Relaxed crystal structures

LiVI3 (R-3), relaxed in r2SCAN+rVV10:
{"group": "R-3", "cell": {"a": 7.201, "c": 19.913}, "sites": [["Li", "6c", 0, 0, 0.3474], ["V", "6c", 0, 0, 0.1637], ["I", "18f", 0.3259, 0.0117, 0.2475]]}

CsNbI3 (P-6m2), relaxed in r2SCAN+rVV10:
{"group": "P-6m2", "cell": {"a": 8.285, "c": 6.49}, "sites": [["Cs", "1c", "1/3", "2/3", 0], ["Cs", "1f", "2/3", "1/3", 0.5], ["Nb", "2g", 0, 0, 0.2274], ["I", "3j", 0.8273, 0.1727, 0], ["I", "3k", 0.1644, 0.8356, 0.5]]}

CsNbCl3 (P-6m2), relaxed in r2SCAN+rVV10:
{"group": "P-6m2", "cell": {"a": 7.364, "c": 5.794}, "sites": [["Cs", "1c", "1/3", "2/3", 0], ["Cs", "1f", "2/3", "1/3", 0.5], ["Nb", "2g", 0, 0, 0.2355], ["Cl", "3j", 0.8296, 0.1704, 0], ["Cl", "3k", 0.1642, 0.8358, 0.5]]}

KNbI3 (C2/m), relaxed in r2SCAN+rVV10:
{"group": "C2/m", "cell": {"a": 16.976, "b": 4.202, "c": 9.553, "beta": 94.57}, "sites": [["K", "4i", 0.9014, 0, 0.5893], ["Nb", "4i", 0.2909, 0, 0.1109], ["I", "4i", 0.1293, 0, 1.0267], ["I", "4i", 0.7481, 0, 0.3132], ["I", "4i", 0.443, 0, 0.301]]}
